Relaxed surfaces of HfNbTa (P4/nmm)

Miller indices refer to the conventional cell with roughly a = 3.4 Å, c = 10.3 Å. A slab's termination, or an adsorbate's site, needn't be the most stable one. Unless it was free, the lattice is the bulk crystal's, which may come from another functional.

A (001) slab (2 Hf, 2 Nb and 2 Ta atoms), relaxed in RPBE:
6
Lattice="3.3862 0 0 0 3.3862 0 0 0 23.3529" pbc="T T F"
Hf 2.54 2.54 7.596
Nb 0.847 0.847 9.226
Ta 2.54 2.54 10.829
Ta 0.847 0.847 12.524
Nb 2.54 2.54 14.127
Hf 0.847 0.847 15.757

A (001) slab with O added as an adsorbate (8 Hf, 8 Nb, 1 O and 8 Ta atoms), relaxed in RPBE with the first 12 atoms held:
25
Lattice="6.7724 0 0 0 6.7724 0 0 0 23.3529" pbc="T T F"
Hf 2.54 2.54 6.346
Hf 5.926 2.54 6.346
Hf 2.54 5.926 6.346
Hf 5.926 5.926 6.346
Nb 0.847 0.847 7.976
Nb 4.233 0.847 7.976
Nb 0.847 4.233 7.976
Nb 4.233 4.233 7.976
Ta 2.54 2.54 9.579
Ta 5.926 2.54 9.579
Ta 2.54 5.926 9.579
Ta 5.926 5.926 9.579
Ta 0.832 0.832 11.276
Ta 4.246 0.832 11.277
Ta 0.832 4.246 11.277
Ta 4.247 4.247 11.277
Nb 2.539 2.539 12.718
Nb 5.925 2.539 12.926
Nb 2.539 5.925 12.926
Nb 5.925 5.925 12.94
Hf 0.907 0.907 14.561
Hf 4.171 0.908 14.561
Hf 0.908 4.171 14.561
Hf 4.17 4.17 14.562
O 2.541 2.541 15.059
